Relaxed crystal structures

MnO2 (Fd-3m), relaxed in r2SCAN:
{"group": "Fd-3m", "origin": 2, "cell": {"a": 8.014}, "sites": [["Mn", "16d", 0.5, 0.5, 0.5], ["O", "32e", 0.2638, 0.2638, 0.2638]]}

NiMnO2 (Fd-3m), relaxed in r2SCAN:
{"group": "Fd-3m", "origin": 2, "cell": {"a": 8.555}, "sites": [["Mn", "16d", 0.5, 0.5, 0.5], ["Ni", "16c", 0, 0, 0], ["O", "32e", 0.2468, 0.2468, 0.2468]]}

PbMnO3 (Fd-3m), relaxed in r2SCAN:
{"group": "Fd-3m", "origin": 2, "cell": {"a": 9.941}, "sites": [["Pb", "16d", 0.5, 0.5, 0.5], ["Mn", "16c", 0, 0, 0], ["O", "48f", 0.3193, 0.125, 0.125]]}

MnVSe2 (Fd-3m), relaxed in r2SCAN:
{"group": "Fd-3m", "origin": 2, "cell": {"a": 10.743}, "sites": [["Mn", "16d", 0.5, 0.5, 0.5], ["V", "16c", 0, 0, 0], ["Se", "32e", 0.249, 0.249, 0.249]]}
